Relaxed structures from a DFT study of gaseous Te(NMe2); name: (dimethylamido)tellurium

They can include metastable forms and fragments. An ion may have rearranged or come apart. Learned potentials proposed many of the starting structures.

The neutral form of Te(NMe2) (2 C, 6 H, 1 N and 1 Te atoms, doublet), relaxed in ωB97X-D3(BJ):
10
pbc="F F F"
Te -1.975 -0.567 1.458
C 0.854 0.251 0.863
N -0.435 -0.132 0.322
C -0.498 -0.149 -1.125
H 1.634 -0.441 0.521
H 1.127 1.26 0.529
H 0.822 0.237 1.951
H -1.492 -0.449 -1.453
H 0.237 -0.855 -1.533
H -0.275 0.845 -1.533

The cation of Te(NMe2) (2 C, 6 H, 1 N and 1 Te atoms, charge +1, singlet), relaxed in ωB97X-D3(BJ):
10
pbc="F F F"
Te -1.93 -0.571 1.424
C 0.86 0.248 0.878
N -0.446 -0.13 0.329
C -0.509 -0.145 -1.136
H 1.611 -0.456 0.512
H 1.113 1.25 0.52
H 0.834 0.236 1.965
H -1.502 -0.435 -1.472
H 0.235 -0.851 -1.512
H -0.265 0.854 -1.507

The anion of Te(NMe2) (2 C, 6 H, 1 N and 1 Te atoms, charge -1, singlet), relaxed in ωB97X-D3(BJ):
10
pbc="F F F"
Te -1.664 -1.228 1.37
C 0.794 0.326 0.846
N -0.553 0.217 0.334
C -0.519 -0.051 -1.086
H 1.385 -0.602 0.714
H 1.329 1.142 0.331
H 0.767 0.549 1.915
H -1.537 -0.11 -1.476
H -0.011 -1.003 -1.336
H 0.011 0.762 -1.611
